Relaxed surfaces of ZrRuP (P-62m)

Miller indices refer to the conventional cell with roughly a = 6.5 Å, c = 3.8 Å. A slab's termination, or an adsorbate's site, needn't be the most stable one. Unless it was free, the lattice is the bulk crystal's, which may come from another functional.

A (11-21) slab (15 P, 15 Ru and 15 Zr atoms), relaxed in r2SCAN with the first 15 atoms held:
45
Lattice="7.4858 0 0 -0.8327 7.4393 0 0 0 26.0969" pbc="T T F"
Ru 0.816 0.913 11.216
P 5.82 6.508 11.19
P 4.85 2.633 12.421
P 2.078 5.113 12.421
Zr 3.417 0.335 12.626
Zr -0.047 3.433 12.626
Ru 6.266 0.685 13.023
Ru -0.016 6.303 13.023
Zr 4.666 5.217 13.239
P 1.108 1.238 13.651
Ru 2.756 3.082 13.676
P 6.791 4.803 14.881
P 4.018 7.283 14.881
Zr 5.357 2.504 15.087
Zr 1.893 5.602 15.087
P 5.843 0.959 7.494
P 0.303 5.914 7.494
Zr 6.494 3.579 7.806
Zr 2.834 6.852 7.806
Zr 1 1.118 8.295
Ru 3.81 2.172 8.367
Ru 1.734 4.028 8.367
P 4.056 4.535 8.464
Ru 5.66 6.329 8.785
P 2.932 0.51 10.038
P 0.181 2.97 10.038
Zr 5.548 1.256 10.189
Zr 0.631 5.654 10.189
Ru 5.506 4.117 10.453
Ru 3.48 5.93 10.453
Zr 2.782 3.11 10.74
Ru 2.735 1.008 15.545
Ru 0.698 2.83 15.545
Zr 6.612 7.393 15.718
P 3.026 3.383 15.963
Ru 4.73 5.289 16.121
Zr 4.471 0.088 17.554
P 6.617 1.849 17.638
Zr -0.41 4.453 17.554
P 1.101 6.782 17.638
Ru 4.445 2.913 17.666
Ru 2.4 4.742 17.666
Zr 1.737 1.943 18.04
Ru 6.199 6.932 18.188
P 4.59 5.132 18.558

A (20-21) slab (30 P, 30 Ru and 30 Zr atoms), relaxed in r2SCAN:
90
Lattice="6.4431 0 0 0 18.8922 0 0 0 26.2558" pbc="T T F"
Ru 4.836 1.966 7.939
P 3.206 5.912 8.218
P 6.419 15.367 8.23
Zr 1.99 8.345 8.311
Zr 5.199 17.852 8.285
P 0.07 3.47 8.511
P 3.265 12.836 8.583
P 3.129 0.503 8.716
Zr 2.709 3.263 8.672
Zr 5.89 12.777 8.709
Ru 0.802 0.997 8.836
P 6.409 10.031 8.818
Ru 0.84 5.796 8.91
Ru 3.997 10.441 8.853
Ru 4.061 15.249 8.948
Zr 5.08 7.672 8.966
Zr 1.876 17.094 8.975
Ru 1.623 14.08 9.734
Ru 4.851 4.722 9.755
Zr 1.887 11.189 10.386
Zr 5.067 1.747 10.464
P 3.228 8.829 10.533
P 0.007 18.276 10.536
Ru 0.8 8.439 10.744
Ru 0.779 3.728 10.833
Ru 4.035 13.198 10.848
Ru 4.014 17.877 10.762
Zr 2.678 6.163 10.876
P 6.314 6.179 10.942
Zr 5.908 15.619 10.897
P 3.113 15.603 10.977
Zr 1.909 1.138 11.224
Zr 5.154 10.575 11.232
P 3.191 3.506 11.281
P 6.438 12.963 11.288
Ru 4.866 7.774 11.997
Ru 1.631 17.187 11.989
Zr 5.096 4.729 12.73
P 3.231 11.845 12.716
Zr 1.883 14.184 12.732
P 0.019 2.388 12.757
Ru 0.795 6.91 13.024
Zr 2.637 9.236 13.116
Ru 4.013 16.386 13.079
P 3.232 18.678 13.102
Zr 5.859 18.66 13.14
Ru 4.017 2.094 13.232
P 0.011 9.218 13.154
Ru 0.792 11.511 13.177
Zr 1.875 4.275 13.526
P 3.24 6.616 13.499
Zr 5.105 13.712 13.524
P 0.009 16.051 13.54
Ru 1.645 1.23 14.259
Ru 4.853 10.71 14.267
P 6.413 5.498 14.975
Zr 5.131 7.867 15.031
P 3.217 14.933 14.968
Zr 1.932 17.321 15.024
P 3.092 2.826 15.313
P 6.334 12.293 15.279
Zr 5.9 2.841 15.38
Ru 4 5.276 15.423
Zr 2.686 12.277 15.359
Ru 0.813 14.699 15.408
Ru 4.021 0.565 15.512
Ru 0.792 10.019 15.493
P 0.006 0.175 15.723
P 3.228 9.62 15.72
Zr 1.845 7.257 15.791
Zr 5.109 16.707 15.87
Ru 1.629 4.283 16.501
Ru 4.844 13.816 16.522
Zr 1.858 1.332 17.29
Ru 4.062 3.208 17.345
Zr 5.098 10.803 17.281
Ru 0.84 12.648 17.308
Ru 4.024 8.007 17.42
Ru 0.775 17.455 17.402
P 3.187 17.865 17.438
P 6.35 8.501 17.539
Zr 2.669 15.119 17.547
Zr 5.93 5.741 17.584
P 3.291 5.534 17.744
P 0.044 15.06 17.672
Zr 5.212 0.659 17.945
P 6.428 3.092 18.038
Zr 1.977 10.045 17.971
P 3.197 12.529 18.026
Ru 1.615 7.038 18.317

A (10-11) slab (24 P, 24 Ru and 24 Zr atoms), relaxed in r2SCAN with the first 24 atoms held:
72
Lattice="7.4858 0 0 1.9402 11.6318 0 0 0 27.5881" pbc="T T F"
Zr 7.117 1.31 11.957
Zr 4.344 7.126 11.957
Ru 2.231 2.811 12.221
Ru 6.944 8.627 12.221
Zr 5.035 3.886 12.484
Zr 2.262 9.702 12.484
Ru 2.231 0.19 12.991
Ru 6.944 6.006 12.991
P 7.623 3.634 13.27
P 4.85 9.45 13.27
P 3.88 1.85 13.794
Zr 2.262 5.244 13.794
P 8.593 7.666 13.794
Zr 6.975 11.06 13.794
P 0.137 0.066 14.319
P 4.85 5.881 14.319
Ru 6.208 2.086 14.597
Ru 3.435 7.902 14.597
Zr 1.571 2.235 15.104
Zr 6.284 8.051 15.104
Ru 4.172 3.736 15.368
Ru 8.885 9.552 15.368
Zr 6.975 4.811 15.631
Zr 4.202 10.627 15.631
P 0.516 0.194 7.609
Zr 3.374 9.404 7.713
P 5.861 9.929 7.994
P 1.121 4.154 8.135
Ru 2.637 0.316 8.703
Zr 5.424 0.384 8.812
Ru 7.341 6.168 8.766
Zr 2.685 6.198 8.856
Ru 0.408 1.978 9.117
Ru 5.071 7.801 9.163
Zr 3.208 3.032 9.293
Zr 7.859 8.778 9.312
Ru 2.21 10.862 9.811
Ru 5.021 5.111 9.927
P 5.756 2.772 9.982
P 2.924 8.554 10.145
Zr 5.048 10.151 10.649
P 1.881 1.07 10.697
Zr 7.84 4.32 10.679
P 6.589 6.802 10.769
P 2.939 4.931 11.208
P 7.64 10.771 11.172
Ru 4.248 1.133 11.289
Ru 1.457 6.946 11.296
Ru 4.2 1.103 16.288
Ru 1.458 6.949 16.31
P 2.082 4.557 16.394
P 6.777 10.333 16.404
P 5.786 2.846 16.813
Zr 6.955 0.322 16.914
Zr 4.19 6.176 16.935
P 3.001 8.74 16.896
P 6.764 6.814 17.448
P 1.987 0.973 17.611
Ru 0.618 3.009 17.625
Ru 5.415 8.823 17.79
Zr 3.404 3.118 18.233
Zr 8.158 8.933 18.337
Ru 5.963 4.648 18.405
Ru 3.219 10.448 18.5
Zr 1.219 5.526 18.749
Ru 5.826 1.881 18.814
Zr 6.027 11.358 18.771
Ru 3.092 7.66 18.894
P 8.583 11.28 19.472
P 3.801 5.37 19.573
Zr 5.802 6.948 19.876
P 4.541 9.22 19.993

A (21-31) slab (18 P, 18 Ru and 18 Zr atoms), relaxed in r2SCAN with the first 20 atoms held:
54
Lattice="7.4858 0 0 1.1075 9.9187 0 0 0 25.4544" pbc="T T F"
Zr 7.439 9.176 10.573
Zr 6.189 4.295 11.191
Ru 1.553 4.732 11.488
Ru 5.529 7.216 11.526
P 5.683 1.666 11.651
Ru 3.589 2.968 11.94
P 3.88 5.424 11.959
Zr 3.558 0.089 12.267
P 2.078 9.182 12.266
Zr 0.786 1.969 12.419
Zr 8.13 7.006 13.036
Ru 3.493 7.444 13.333
Ru 6.362 0.009 13.372
P 7.623 4.377 13.497
Ru 5.529 5.679 13.785
P 5.82 8.136 13.804
P 2.91 1.975 14.112
Zr 5.499 2.8 14.113
Zr 2.726 4.681 14.264
Zr 2.584 9.718 14.881
Zr 3.575 8.938 7.645
P 2.976 6.293 7.937
P 0.06 0.226 8.072
Ru 1.901 1.871 8.051
Ru 6.284 9.368 8.082
Ru 0.98 7.721 8.489
P 5.766 3.872 8.606
Zr 0.824 4.771 8.604
Zr 5.609 6.615 8.687
Zr 4.223 1.593 9.368
Ru 3.607 4.524 9.619
Ru 7.114 2.031 9.664
P 4.851 8.888 9.896
Ru 1.557 0.093 10.049
P 1.891 2.806 10.134
P 7.629 6.484 10.472
Zr 2.748 7.261 10.457
Ru 4.266 0.147 15.195
Ru 0.881 2.77 15.172
P 2.052 7.051 15.286
P 6.594 0.929 15.525
Ru 7.589 8.486 15.721
Zr 7.371 5.453 16.039
P 4.766 4.601 16.11
Zr 4.634 7.295 16.216
Zr 3.283 2.379 16.738
Ru 6.107 2.715 16.847
Ru 2.469 5.183 16.842
Ru 0.602 0.827 17.251
P 3.93 9.707 17.292
P 0.853 3.298 17.519
Zr 1.855 7.876 17.725
Zr 5.426 0.053 17.846
P 6.8 7.383 17.788
